Relaxed crystal structures

OsCuAl2 (Cmme), relaxed in r2SCAN:
{"group": "Cmme", "cell": {"a": 5.072, "b": 8.14, "c": 5.158}, "sites": [["Os", "4g", 0, 0.25, 0.3147], ["Cu", "4a", 0.25, 0, 0], ["Al", "4b", 0.25, 0, 0.5], ["Al", "4g", 0, 0.25, 0.8195]]}

NiCuAl3 (P3m1), relaxed in r2SCAN:
{"group": "P3m1", "cell": {"a": 4.067, "c": 4.881}, "sites": [["Al", "1a", 0, 0, 0], ["Ni", "1b", "1/3", "2/3", 0.1113], ["Al", "1b", "1/3", "2/3", 0.6093], ["Cu", "1c", "2/3", "1/3", 0.8172], ["Al", "1c", "2/3", "1/3", 0.3171]]}

NiCu2Al5 (R3m), relaxed in r2SCAN:
{"group": "R3m", "cell": {"a": 4.053, "c": 24.733}, "sites": [["Al", "3a", 0, 0, 0], ["Al", "3a", 0, 0, 0.1933], ["Cu", "3a", 0, 0, 0.2964], ["Al", "3a", 0, 0, 0.3962], ["Cu", "3a", 0, 0, 0.4936], ["Al", "3a", 0, 0, 0.5908], ["Ni", "3a", 0, 0, 0.689], ["Al", "3a", 0, 0, 0.7904]]}

OsCuAl3 (P3m1), relaxed in r2SCAN:
{"group": "P3m1", "cell": {"a": 4.186, "c": 5.062}, "sites": [["Al", "1a", 0, 0, 0], ["Os", "1b", "1/3", "2/3", 0.0909], ["Al", "1b", "1/3", "2/3", 0.5889], ["Cu", "1c", "2/3", "1/3", 0.7998], ["Al", "1c", "2/3", "1/3", 0.3017]]}

NiOsCu2Al6 (P3m1), relaxed in r2SCAN:
{"group": "P3m1", "cell": {"a": 4.124, "c": 9.991}, "sites": [["Al", "1a", 0, 0, 0], ["Os", "1b", "1/3", "2/3", 0.0481], ["Al", "1c", "2/3", "1/3", 0.1545], ["Al", "1b", "1/3", "2/3", 0.3007], ["Cu", "1c", "2/3", "1/3", 0.4073], ["Al", "1a", 0, 0, 0.4935], ["Ni", "1b", "1/3", "2/3", 0.5472], ["Al", "1c", "2/3", "1/3", 0.6498], ["Al", "1b", "1/3", "2/3", 0.793], ["Cu", "1c", "2/3", "1/3", 0.8941]]}

Ni2CuAl5 (R3m), relaxed in r2SCAN:
{"group": "R3m", "cell": {"a": 4.015, "c": 24.765}, "sites": [["Al", "3a", 0, 0, 0], ["Al", "3a", 0, 0, 0.1916], ["Cu", "3a", 0, 0, 0.2975], ["Al", "3a", 0, 0, 0.3983], ["Ni", "3a", 0, 0, 0.4938], ["Al", "3a", 0, 0, 0.589], ["Ni", "3a", 0, 0, 0.6881], ["Al", "3a", 0, 0, 0.7922]]}
